Relaxed surfaces of TbYSe2 (R-3m)

Miller indices refer to the conventional cell with roughly a = 4.1 Å, c = 20.0 Å. A slab's termination, or an adsorbate's site, needn't be the most stable one. Unless it was free, the lattice is the bulk crystal's, which may come from another functional.

A (10-14) slab (10 Se, 5 Tb and 5 Y atoms), relaxed in r2SCAN:
20
Lattice="4.0741 0 0 0 8.1489 0 0 0 26.9108" pbc="T T F"
Se 0 4.078 7.387
Se 0 8.147 7.397
Tb 2.037 2.042 7.896
Y 2.037 6.109 7.891
Y 0 0.002 10.373
Tb 0 4.073 10.369
Se 2.037 6.117 10.65
Se 2.037 2.033 10.658
Se 0 0.005 13.455
Y 2.037 2.038 13.455
Se 0 4.07 13.456
Tb 2.037 6.112 13.455
Se 2.037 2.042 16.253
Se 2.037 6.107 16.261
Tb 0 0.002 16.542
Y 0 4.073 16.538
Tb 2.037 2.033 19.015
Y 2.037 6.115 19.02
Se 0 4.077 19.514
Se 0 8.146 19.524
